Relaxed structures: Pnma LaLuO3(001) on R-3m NaYS2(10-14)

2 cells of LaLuO3(001) on 3 of NaYS2(10-14), with [010] along [20-2-1]; the film is strained by −0.3% and −3.7% in the plane and +1.5% along its normal. The learned potential PET-MAD placed the film on the substrate, for up to three pairs of terminations. DFT then relaxed up to 6 Å on each side of the interface, with the rest of the substrate held and the rest of the film rigid, and the same atoms of each slab alone.

The interface (28 La, 28 Lu, 21 Na, 84 O, 42 S and 21 Y atoms), relaxed in r2SCAN+rVV10:
224
Lattice="0 7.9919 0 -11.8761 0 0 0 0 51.84" pbc="T T F"
S -9.894 6.346 6.509
S -5.935 6.346 6.509
S -1.977 6.346 6.509
Na -11.873 4.247 6.63
Na -7.914 4.247 6.63
Na -3.955 4.247 6.63
S -9.896 2.053 6.708
S -5.938 2.053 6.708
S -1.979 2.053 6.708
Y -11.874 0.126 6.793
Y -7.916 0.126 6.793
Y -3.957 0.126 6.793
S -7.917 0.292 9.433
S -3.959 0.292 9.433
S 0 0.292 9.433
Y -9.897 2.21 9.438
Y -5.938 2.21 9.438
Y -1.979 2.21 9.438
Na -9.898 6.169 9.427
Na -5.94 6.169 9.427
Na -1.981 6.169 9.427
S -7.918 4.085 9.529
S -3.96 4.085 9.529
S -0.001 4.085 9.529
S -9.897 2.248 12.199
S -5.938 2.248 12.199
S -1.979 2.248 12.199
Na -7.917 0.148 12.27
Na -3.959 0.148 12.27
Na 0 0.148 12.27
Y -7.917 4.144 12.27
Y -3.959 4.144 12.27
Y 0 4.144 12.27
S -9.897 6.041 12.341
S -5.938 6.041 12.341
S -1.979 6.041 12.341
S -7.917 4.208 15.011
S -3.959 4.208 15.011
S 0 4.208 15.011
Na -9.897 2.109 15.082
Na -5.938 2.109 15.082
Na -1.979 2.109 15.082
Y -9.897 6.105 15.082
Y -5.938 6.105 15.082
Y -1.979 6.105 15.082
S -7.917 0.01 15.153
S -3.959 0.01 15.153
S 0 0.01 15.153
S -9.897 6.169 17.824
S -5.938 6.169 17.824
S -1.979 6.169 17.824
Y -7.917 0.074 17.894
Y -3.959 0.074 17.894
Y 0 0.074 17.894
Na -7.917 4.07 17.894
Na -3.959 4.07 17.894
Na 0 4.07 17.894
S -9.897 1.971 17.965
S -5.938 1.971 17.965
S -1.979 1.971 17.965
S -0.004 0.145 20.587
S -0.017 3.899 20.62
S -7.895 0.116 20.653
S -3.984 0.123 20.68
Y -9.838 2.019 20.666
Y -2.032 1.996 20.689
Na -9.877 6.032 20.7
Na -5.923 6.002 20.716
Na -2.01 6.025 20.72
Y -5.953 2.057 20.815
S -7.903 3.958 20.828
S -3.958 3.916 20.933
Y -11.839 3.993 23.185
S -9.93 2.084 23.338
Na -11.837 7.95 23.304
S -1.883 2.034 23.466
S -6.055 2.116 23.568
S -1.832 5.829 23.584
S -10.028 5.86 23.572
Na -8.113 7.868 23.617
Y -8.075 4.037 23.671
Y -3.806 3.99 23.795
Na -3.775 7.887 23.771
S -5.917 5.746 24.385
O -8.622 3.889 25.849
O -3.078 3.964 25.868
O -8.679 7.81 26.034
O -2.864 7.71 26.078
O -11.329 1.846 26.176
La -7.471 1.784 26.514
O -5.103 1.8 26.5
La -1.793 1.815 26.562
La -1.699 5.836 26.817
Lu -10.618 3.738 26.864
La -7.648 5.902 26.922
Lu -10.64 7.926 26.88
Lu -4.816 3.808 27.098
O -11.091 5.826 27.095
Lu -4.72 7.809 27.058
O -5.242 5.821 27.611
O -0.744 0.174 28.026
O -0.78 3.54 27.955
O -6.715 0.176 28.091
O -6.739 3.414 28.095
O -9.844 3.45 28.73
O -9.864 0.18 28.778
O -3.905 0.181 28.901
O -3.882 3.446 28.868
O -8.317 5.82 29.129
O -2.259 5.827 29.079
La -11.197 1.821 29.804
La -5.317 1.812 29.808
Lu -7.97 3.817 29.826
Lu -1.985 3.823 29.796
La -10.699 5.83 29.796
Lu -7.973 7.825 29.833
Lu -1.988 7.829 29.803
La -4.676 5.829 29.964
O -7.712 1.823 30.527
O -1.674 1.831 30.506
O -6.187 4.302 31.022
O -0.204 4.313 30.984
O -6.189 7.342 31.03
O -0.214 7.324 30.999
O -9.112 4.3 31.613
O -3.174 4.3 31.613
O -9.111 7.341 31.614
O -3.173 7.341 31.614
O -10.613 1.823 32.053
O -4.675 1.823 32.053
La -7.644 5.82 32.709
La -1.706 5.82 32.709
La -8.245 1.822 32.831
La -2.307 1.822 32.831
Lu -10.912 3.822 32.768
Lu -4.974 3.822 32.768
Lu -10.912 7.816 32.768
Lu -4.974 7.816 32.768
O -11.213 5.819 33.484
O -5.274 5.819 33.484
O -6.772 0.303 33.926
O -0.834 0.303 33.926
O -6.774 3.343 33.925
O -0.836 3.343 33.925
O -9.741 0.301 34.543
O -3.803 0.301 34.543
O -9.74 3.342 34.541
O -3.802 3.342 34.541
O -8.242 5.82 34.986
O -2.304 5.82 34.986
La -11.21 1.822 35.641
La -5.272 1.822 35.641
Lu -7.942 3.821 35.702
Lu -2.004 3.821 35.702
Lu -7.942 7.818 35.702
Lu -2.004 7.818 35.702
La -10.61 5.821 35.76
La -4.672 5.821 35.76
O -7.643 1.823 36.418
O -1.705 1.823 36.418
O -6.143 4.3 36.856
O -0.204 4.3 36.856
O -6.141 7.34 36.856
O -0.203 7.34 36.856
O -9.112 4.3 37.478
O -3.174 4.3 37.478
O -9.111 7.341 37.48
O -3.173 7.341 37.48
O -10.613 1.823 37.919
O -4.675 1.823 37.919
Lu -10.912 3.822 38.633
Lu -4.974 3.822 38.633
La -7.644 5.82 38.574
La -1.706 5.82 38.574
Lu -10.912 7.816 38.634
Lu -4.974 7.816 38.634
La -8.245 1.822 38.697
La -2.307 1.822 38.697
O -11.213 5.819 39.35
O -5.274 5.819 39.35
O -6.772 0.303 39.791
O -0.834 0.303 39.791
O -6.774 3.343 39.791
O -0.836 3.343 39.791
O -9.724 0.346 40.389
O -3.786 0.346 40.389
O -9.724 3.3 40.389
O -3.786 3.3 40.389
O -8.238 5.821 40.834
O -2.3 5.821 40.834
La -11.198 1.823 41.519
La -5.261 1.823 41.519
Lu -7.959 3.841 41.596
Lu -2.021 3.841 41.596
La -10.601 5.819 41.616
La -4.663 5.819 41.616
Lu -7.96 7.8 41.597
Lu -2.022 7.8 41.597
O -7.635 1.825 42.306
O -1.697 1.825 42.306
O -6.037 4.169 42.585
O -0.099 4.169 42.585
O -6.037 7.469 42.585
O -0.099 7.469 42.585
O -9.257 4.256 43.297
O -3.318 4.256 43.297
O -9.256 7.383 43.299
O -3.318 7.383 43.299
O -10.65 1.824 44.413
O -4.712 1.824 44.413
La -8.22 1.825 44.54
La -2.282 1.825 44.54
Lu -11.208 3.911 44.506
Lu -5.27 3.911 44.506
Lu -11.207 7.729 44.506
Lu -5.269 7.729 44.506
La -8.307 5.821 44.867
La -2.369 5.821 44.867
O -7.216 3.737 45.339
O -1.278 3.737 45.339
O -10.586 5.819 45.312
O -4.648 5.819 45.312
O -7.214 7.901 45.34
O -1.276 7.901 45.34

The strained slab of Pnma LaLuO3(001) alone (28 La, 28 Lu and 84 O atoms), relaxed in r2SCAN+rVV10:
140
Lattice="0 7.9919 0 -11.8761 0 0 0 0 33.6" pbc="T T F"
O -11.257 1.812 7.249
O -5.319 1.812 7.249
O -8.699 3.884 7.184
O -2.761 3.884 7.184
O -8.699 7.731 7.184
O -2.761 7.731 7.184
La -7.62 1.812 7.704
La -1.682 1.812 7.704
Lu -10.643 3.723 8.009
Lu -4.705 3.723 8.009
La -7.677 5.807 7.98
La -1.739 5.807 7.98
Lu -10.643 7.892 8.009
Lu -4.705 7.892 8.009
O -11.16 5.808 8.11
O -5.222 5.808 8.11
O -6.625 0.196 9.222
O -0.687 0.196 9.222
O -6.625 3.428 9.222
O -0.687 3.428 9.222
O -9.828 0.181 9.889
O -3.89 0.181 9.889
O -9.828 3.442 9.889
O -3.89 3.442 9.889
O -8.268 5.808 10.21
O -2.329 5.808 10.21
La -11.219 1.811 10.891
La -5.281 1.811 10.891
Lu -7.947 3.798 10.919
Lu -2.009 3.798 10.919
Lu -7.947 7.817 10.919
Lu -2.009 7.817 10.919
La -10.671 5.807 10.96
La -4.732 5.807 10.96
O -7.669 1.812 11.635
O -1.73 1.812 11.635
O -6.168 4.322 12.109
O -0.23 4.322 12.109
O -6.168 7.293 12.109
O -0.23 7.293 12.109
O -9.125 4.288 12.711
O -3.187 4.288 12.711
O -9.124 7.329 12.713
O -3.186 7.329 12.713
O -10.626 1.811 13.152
O -4.688 1.811 13.152
La -7.657 5.809 13.807
La -1.718 5.809 13.807
La -8.258 1.81 13.93
La -2.32 1.81 13.93
Lu -10.925 3.81 13.866
Lu -4.987 3.81 13.866
Lu -10.925 7.804 13.867
Lu -4.987 7.804 13.867
O -11.225 5.807 14.583
O -5.287 5.807 14.583
O -6.785 0.291 15.024
O -0.847 0.291 15.024
O -6.786 3.331 15.024
O -0.848 3.331 15.024
O -9.753 0.289 15.642
O -3.815 0.289 15.642
O -9.752 3.33 15.64
O -3.814 3.33 15.64
O -8.255 5.808 16.084
O -2.317 5.808 16.084
La -11.222 1.81 16.739
La -5.284 1.81 16.739
Lu -7.955 3.81 16.8
Lu -2.017 3.81 16.8
Lu -7.955 7.806 16.8
Lu -2.017 7.806 16.8
La -10.623 5.809 16.858
La -4.684 5.809 16.858
O -7.655 1.811 17.517
O -1.717 1.811 17.517
O -6.155 4.288 17.955
O -0.217 4.288 17.955
O -6.154 7.328 17.954
O -0.215 7.328 17.954
O -9.125 4.288 18.577
O -3.187 4.288 18.577
O -9.124 7.329 18.579
O -3.186 7.329 18.579
O -10.626 1.811 19.018
O -4.688 1.811 19.018
Lu -10.925 3.81 19.732
Lu -4.987 3.81 19.732
La -7.657 5.809 19.673
La -1.718 5.809 19.673
Lu -10.925 7.804 19.733
Lu -4.987 7.804 19.733
La -8.258 1.81 19.796
La -2.32 1.81 19.796
O -11.225 5.807 20.448
O -5.287 5.807 20.448
O -6.785 0.291 20.89
O -0.847 0.291 20.89
O -6.786 3.331 20.89
O -0.848 3.331 20.89
O -9.736 0.334 21.488
O -3.798 0.334 21.488
O -9.736 3.289 21.487
O -3.798 3.289 21.487
O -8.251 5.809 21.933
O -2.313 5.809 21.933
La -11.211 1.811 22.617
La -5.273 1.811 22.617
Lu -7.972 3.829 22.695
Lu -2.034 3.829 22.695
La -10.614 5.808 22.714
La -4.676 5.808 22.714
Lu -7.973 7.788 22.695
Lu -2.034 7.788 22.695
O -7.648 1.813 23.405
O -1.709 1.813 23.405
O -6.049 4.157 23.684
O -0.111 4.157 23.684
O -6.05 7.457 23.684
O -0.112 7.457 23.684
O -9.269 4.244 24.396
O -3.331 4.244 24.396
O -9.269 7.372 24.398
O -3.331 7.372 24.398
O -10.662 1.812 25.512
O -4.724 1.812 25.512
La -8.232 1.813 25.638
La -2.294 1.813 25.638
Lu -11.221 3.899 25.605
Lu -5.282 3.899 25.605
Lu -11.219 7.717 25.605
Lu -5.281 7.717 25.605
La -8.319 5.809 25.965
La -2.381 5.809 25.965
O -7.229 3.726 26.438
O -1.29 3.726 26.438
O -10.598 5.807 26.411
O -4.66 5.807 26.411
O -7.227 7.889 26.438
O -1.289 7.889 26.438
